Cs3TeO3F3 (R3)

The starting structure is a guess, made by putting other elements into another crystal's structure, and relaxing or resizing it with learned potentials.

Structure relaxed by r2SCAN in our DFT code. Also run on that structure: the hybrid HSE06 (our DFT code) and the hybrid HSE12s+SOC (our DFT code). Relaxed separately: PBEsol (our DFT code).

Computing times, on virtual CPUs of a shared AMD EPYC server
Method | k-points | One run
r2SCAN (our DFT code) | 5×5×5 | 70 s on 1 CPU
PBEsol (our DFT code) | 5×5×5 | 41 s on 1 CPU
r2SCAN+D4 (our DFT code) | 5×5×5 | 42 s on 1 CPU
MS0 (VASP) | 5×5×5 | not given
HSE06 (our DFT code) | 3×3×3 | 56 s on 1 CPU
HSE12s+SOC (our DFT code) | 3×3×3 | 3.4 min on 2 CPUs
HSE06+BSE (VASP) | 4×4×4 | not given
One run is the wall time to compute the 10-atom cell from scratch, at fixed geometry with those k-points, plus any analysis of its bands, orbitals and charges, which differs between methods. The time of a method with +BSE in its name includes its semilocal bands and screening, but not the run whose gap it borrows.

HSE12s is a refit of the screened hybrid HSE06, with more exact exchange of half the range.

data_Cs3TeO3F3
_symmetry_space_group_name_H-M 'R3'
_symmetry_Int_Tables_number 146
_cell_length_a 6.742
_cell_length_b 6.742
_cell_length_c 16.483
_cell_angle_alpha 90
_cell_angle_beta 90
_cell_angle_gamma 120
loop_
_atom_site_label
_atom_site_fract_x
_atom_site_fract_y
_atom_site_fract_z
O1 0.3852 0.1657 0.1394
F1 0.5666 0.0849 0.006
Te1 0 0 0.7576
Cs1 0 0 0.001
Cs2 0 0 0.2432
Cs3 0 0 0.4966

Property | Method and value
Band gap (eV) | r2SCAN gives 3.65, HSE06 gives 4.78, PBEsol gives 2.86, HSE12s+SOC gives 5.16
Formation energy (eV/atom) | r2SCAN gives −2.146, PBEsol gives −2.007
Volume per atom (Å³) | r2SCAN gives 21.63, PBEsol gives 21.28
Mean static permittivity | r2SCAN gives 8.7, PBEsol gives 9.7
Bulk modulus (GPa) | PBEsol gives 31
Harmonic-mean electron mass (m_e) | r2SCAN gives 0.658, PBEsol gives 0.658
Long-wavelength refractive index | r2SCAN gives 1.61, PBEsol gives 1.67
Shear modulus (GPa) | PBEsol gives 11
Debye temperature from elasticity (K) | PBEsol gives 176
Highest TO phonon at Γ (cm⁻¹) | r2SCAN gives 770, PBEsol gives 742

In r2SCAN the gap is direct; the valence edge is mainly O p. Excitons were added by the Bethe-Salpeter equation (HSE06+BSE, in VASP), on r2SCAN bands moved rigidly to the gap of HSE06. In tests, such excitons' binding energies lay 10 to 90% above those of published calculations. The ions are held still. In a polar crystal their screening weakens the real binding, at times severalfold if it is well under 1 eV. HSE06's gap is often 1 to 3 eV too narrow in a wide-gap crystal, and about 1 eV in a thin film, which puts the excitons too low by as much, and an index up to 15% too high. In HSE06+BSE, the lowest direct exciton's binding energy is 2.60 eV and the lowest bright exciton's energy is 3.11 eV. The binding energy counts from the smallest direct gap, and that exciton is dark or weak.

At 0 K, r2SCAN finds no imaginary vibration at the zone centre.